Relaxed surfaces of Gd3ScO6 (Ia-3)

Miller indices refer to the conventional cell with roughly a = 10.6 Å. A slab's termination, or an adsorbate's site, needn't be the most stable one. Unless it was free, the lattice is the bulk crystal's, which may come from another functional.

A (111) slab (48 Gd, 96 O and 16 Sc atoms), relaxed in r2SCAN:
160
Lattice="14.9404 0 0 7.4702 12.9387 0 0 0 26.5953" pbc="T T F"
O 14.903 1.934 7.761
O 20.754 11.939 7.761
O 9.164 12.004 7.761
O 3.786 1.996 8.035
O 11.319 2.281 8.035
O 7.306 8.662 8.035
O 7.239 2.067 8.234
O 9.531 5.236 8.234
O 5.641 5.636 8.234
O 12.731 5.206 8.324
O 19.006 8.422 8.324
O 13.084 12.249 8.324
Sc 0 0 8.519
Gd 9.31 2.973 8.528
Gd 5.39 3.39 8.528
Gd 7.711 6.576 8.528
Gd 11.563 0.13 8.592
Gd 1.801 2.86 8.592
Gd 9.046 9.949 8.592
Gd 13.269 3.062 8.818
Gd 20.595 9.961 8.818
Gd 10.957 12.855 8.818
Sc 7.37 0.112 8.929
Sc 11.158 6.326 8.929
Sc 3.882 6.5 8.929
Gd 14.569 6.261 9.022
Gd 17.174 9.486 9.022
Gd 13.078 10.13 9.022
O 16.637 7.249 9.169
O 12.9 7.845 9.169
O 15.285 10.784 9.169
O 9.38 0.702 9.368
O 3.388 4.464 9.368
O 9.642 7.772 9.368
O 15.23 4.199 9.662
O 10.962 10.589 9.662
O 18.63 11.09 9.662
O 13.211 0.91 9.784
O 1.653 1.042 9.784
O 7.547 10.986 9.784
O 5.829 3.311 10.723
O 9.158 3.393 10.723
O 7.423 6.235 10.723
O 7.144 0.09 10.956
O 11.29 6.142 10.956
O 3.976 6.706 10.956
O 12.981 3.552 11.179
O 14.607 6.411 11.223
O 17.025 9.445 11.223
O 20.315 9.466 11.179
O 13.189 10.022 11.223
O 11.526 12.86 11.179
Gd 9.096 1.219 11.573
Gd 3.978 4.451 11.573
Gd 16.747 7.197 11.563
Gd 9.336 7.268 11.573
Gd 12.8 7.776 11.563
Gd 15.275 10.905 11.563
Sc 14.892 4.244 11.757
Sc 7.47 4.313 11.781
Sc 18.76 10.774 11.757
Sc 11.17 10.859 11.757
Gd 2.123 0.92 11.967
Gd 5.564 1.388 12
Gd 13.082 1.378 11.967
Gd 10.956 4.124 12
Gd 5.891 7.426 12
Gd 7.205 10.64 11.967
O 15.194 2.216 12.28
O 9.262 11.611 12.28
O 20.364 12.051 12.28
O 16.858 5.065 12.375
O 10.898 8.746 12.375
O 17.065 12.066 12.375
O 10.942 1.917 12.676
O 3.66 2.504 12.676
O 7.809 8.518 12.676
O 7.516 2.425 12.819
O 5.812 5.218 12.819
O 9.083 5.296 12.819
O 13.328 7.642 13.776
O 16.598 7.721 13.776
O 14.895 10.514 13.776
O 14.602 4.421 13.919
O 18.751 10.435 13.919
O 11.468 11.021 13.919
O 5.346 0.872 14.22
O 11.512 4.193 14.22
O 5.553 7.873 14.22
O 2.046 0.888 14.314
O 13.148 1.328 14.314
O 7.216 10.723 14.314
Gd 15.205 2.298 14.629
Gd 16.52 5.513 14.595
Gd 11.454 8.815 14.595
Gd 9.328 11.56 14.629
Gd 16.847 11.55 14.595
Gd 20.288 12.019 14.629
Sc 11.24 2.079 14.839
Sc 3.651 2.165 14.839
Sc 14.94 8.626 14.814
Sc 7.52 8.694 14.839
Gd 7.136 2.034 15.033
Gd 9.611 5.163 15.033
Gd 5.664 5.742 15.033
Gd 13.074 5.671 15.023
Gd 18.433 8.487 15.023
Gd 13.314 11.719 15.023
O 10.885 0.079 15.417
O 9.222 2.916 15.372
O 2.096 3.473 15.417
O 5.384 3.494 15.372
O 7.804 6.529 15.372
O 9.43 9.387 15.417
O 18.434 6.232 15.64
O 11.121 6.797 15.64
O 15.266 12.848 15.64
O 14.988 6.704 15.872
O 13.252 9.546 15.872
O 16.581 9.628 15.872
O 14.864 1.953 16.812
O 20.758 11.896 16.812
O 9.199 12.029 16.812
O 3.781 1.849 16.933
O 11.449 2.35 16.933
O 7.181 8.74 16.933
O 12.769 5.167 17.227
O 19.022 8.475 17.227
O 13.031 12.236 17.227
O 7.126 2.156 17.425
O 9.511 5.093 17.425
O 5.774 5.69 17.425
Gd 9.332 2.808 17.574
Gd 5.236 3.453 17.574
Gd 7.842 6.678 17.574
Sc 18.527 6.439 17.666
Sc 11.253 6.613 17.666
Sc 15.041 12.826 17.666
Gd 11.453 0.084 17.778
Gd 1.816 2.978 17.778
Gd 9.141 9.877 17.778
Gd 13.364 2.989 18.004
Gd 20.61 10.079 18.004
Gd 10.847 12.809 18.004
Sc 0 0 18.076
Gd 14.7 6.363 18.068
Gd 17.021 9.549 18.068
Gd 13.101 9.966 18.068
O 9.326 0.69 18.272
O 3.404 4.517 18.272
O 9.68 7.732 18.272
O 16.77 7.302 18.362
O 12.879 7.703 18.362
O 15.172 10.872 18.362
O 15.105 4.277 18.561
O 11.092 10.657 18.561
O 18.624 10.943 18.561
O 13.247 0.935 18.835
O 1.656 0.999 18.835
O 7.508 11.005 18.835

A (110) slab (24 Gd, 48 O and 8 Sc atoms), relaxed in r2SCAN with the first 33 atoms held:
80
Lattice="9.1491 0 0 -3.0497 8.6258 0 0 0 29.0367" pbc="T T F"
Sc 4.575 0 11.746
O -0.492 2.401 11.687
Sc -1.525 4.313 11.746
O 6.591 6.225 11.805
Gd 1.739 2.005 12.009
O 4.066 2.097 12.008
O 6.722 0.117 12.067
O 6.591 3.306 13.373
O -0.492 5.218 13.432
Gd -1.31 7.396 13.351
O 4.066 5.648 13.534
Gd 7.839 1.382 13.614
Gd 1.739 5.695 13.614
O 0.92 7.872 13.694
O 2.034 3.432 13.796
O 0.92 0.847 13.855
Gd 4.36 3.386 13.877
Gd 7.41 4.465 15.218
O 6.722 6.689 15.219
O 3.969 8.533 15.16
O 3.672 1.82 15.422
Sc 1.525 2.156 15.481
O -0.622 2.493 15.54
Sc 4.575 6.469 15.481
O 2.427 6.25 15.743
Gd 1.739 8.474 15.744
O 5.18 4.406 15.802
Gd 7.839 0.926 17.086
O 2.13 3.466 17.108
O 1.016 0.881 17.167
Gd 4.36 2.931 17.349
O -0.92 5.066 17.269
Gd -1.739 7.244 17.349
O 0.927 4.152 7.743
Gd 4.27 0.23 7.887
O 3.722 2.347 7.852
O 6.482 5.88 8.007
O 2.636 6.981 7.999
Sc 1.561 2.286 8.252
Gd -1.232 4.129 8.288
Sc 4.608 6.493 8.329
O 2.205 0.117 8.353
O -0.476 1.961 8.438
Gd 1.749 5.367 9.435
O 5.218 7.789 9.698
O 5.144 0.752 9.803
O 4.042 5.242 9.766
Gd -1.719 7.242 9.758
Gd 4.397 2.978 9.889
O 2.076 3.101 10.033
O -0.486 5.318 10.018
Gd 7.437 1.26 10.124
O 6.621 3.408 10.083
O -0.639 8.5 11.405
O 2.022 6.545 11.468
Gd 4.359 6.65 11.568
O 5.606 1.034 17.549
O 5.063 7.266 17.462
O 0.483 7.701 17.493
Gd 1.294 5.549 17.575
O 8.161 2.246 18.925
Gd 1.346 2.316 18.948
O 5.521 4.16 18.935
O 2.511 6.704 19.188
Sc 4.575 0.061 19.279
O 3.553 1.93 19.276
Sc 7.624 4.308 19.274
O -2.01 6.427 19.503
O 0.635 4.459 19.609
Gd 4.757 6.315 19.562
O 5.743 0.963 20.634
Gd 4.896 3.077 20.764
O 1.001 1.21 20.872
O 0.489 7.64 20.855
Gd 7.845 1.408 20.959
Gd 1.68 5.783 20.958
O 7.081 3.554 21.142
O 3.67 4.909 21.121
O 5.232 7.787 21.128
Gd -1.694 7.777 21.201
